Relaxed point defects in Sr6Mn2Fe2O13 (Cmmm)

Each is one defect in a periodic cell, named by the atoms that it adds and removes. Nearby atoms may have rearranged, and its site needn't be the most stable one. Unless it was free, the lattice is the bulk crystal's, which may come from another functional.

One interstitial O atom (Fe2Mn2O14Sr6), relaxed in r2SCAN+U with the lattice free:
24
Lattice="5.451 -0.0015 -0.005 -10.897 0.0035 -5.4404 24.5219 9.963 5.4268" pbc="T T T"
O -4.085 1.9 -4.086
O -1.342 1.898 -4.09
Fe -2.715 1.918 -2.717
Sr 0.01 3.621 -2.721
O 2.738 3.819 -2.721
O 1.363 1.896 -1.351
O 4.105 1.895 -1.355
Mn 5.458 1.919 -0.001
Sr 8.184 3.634 -0.002
O 5.458 3.825 -0.002
O 13.633 6.121 -0.008
Sr 10.907 6.312 -0.007
Mn 13.633 8.027 -0.008
O 13.632 9.957 -0.009
Sr 16.358 9.956 -0.011
O 17.728 8.05 1.342
O 14.986 8.051 1.346
O 16.353 6.127 2.712
Sr 19.081 6.326 2.712
Fe 21.805 8.028 2.708
Sr 19.081 9.955 2.711
O 21.806 9.955 2.709
O 20.433 8.048 4.081
O 23.175 8.046 4.076
